Relaxed crystal structures

TiRhCuIn (F-43m), relaxed in r2SCAN:
{"group": "F-43m", "cell": {"a": 6.26}, "sites": [["Cu", "4a", 0, 0, 0], ["Ti", "4c", 0.25, 0.25, 0.25], ["Rh", "4b", 0.5, 0.5, 0.5], ["In", "4d", 0.75, 0.75, 0.75]]}

TiCu4In (F-43m), relaxed in r2SCAN:
{"group": "F-43m", "cell": {"a": 6.923}, "sites": [["Ti", "4a", 0, 0, 0], ["In", "4c", 0.25, 0.25, 0.25], ["Cu", "16e", 0.6254, 0.6254, 0.6254]]}

Ti2MoIn (F-43m), relaxed in r2SCAN:
{"group": "F-43m", "cell": {"a": 6.562}, "sites": [["Ti", "4a", 0, 0, 0], ["Ti", "4c", 0.25, 0.25, 0.25], ["Mo", "4b", 0.5, 0.5, 0.5], ["In", "4d", 0.75, 0.75, 0.75]]}

LiZrRhIn (F-43m), relaxed in r2SCAN:
{"group": "F-43m", "cell": {"a": 6.481}, "sites": [["Li", "4a", 0, 0, 0], ["Zr", "4c", 0.25, 0.25, 0.25], ["Rh", "4b", 0.5, 0.5, 0.5], ["In", "4d", 0.75, 0.75, 0.75]]}

MgZrRuIn (F-43m), relaxed in r2SCAN:
{"group": "F-43m", "cell": {"a": 6.62}, "sites": [["Mg", "4a", 0, 0, 0], ["Zr", "4c", 0.25, 0.25, 0.25], ["Ru", "4b", 0.5, 0.5, 0.5], ["In", "4d", 0.75, 0.75, 0.75]]}

LiLaMgIn (F-43m), relaxed in r2SCAN:
{"group": "F-43m", "cell": {"a": 7.248}, "sites": [["Li", "4a", 0, 0, 0], ["La", "4c", 0.25, 0.25, 0.25], ["Mg", "4b", 0.5, 0.5, 0.5], ["In", "4d", 0.75, 0.75, 0.75]]}

LiNbRuIn (F-43m), relaxed in r2SCAN:
{"group": "F-43m", "cell": {"a": 6.329}, "sites": [["Li", "4a", 0, 0, 0], ["Nb", "4c", 0.25, 0.25, 0.25], ["Ru", "4b", 0.5, 0.5, 0.5], ["In", "4d", 0.75, 0.75, 0.75]]}
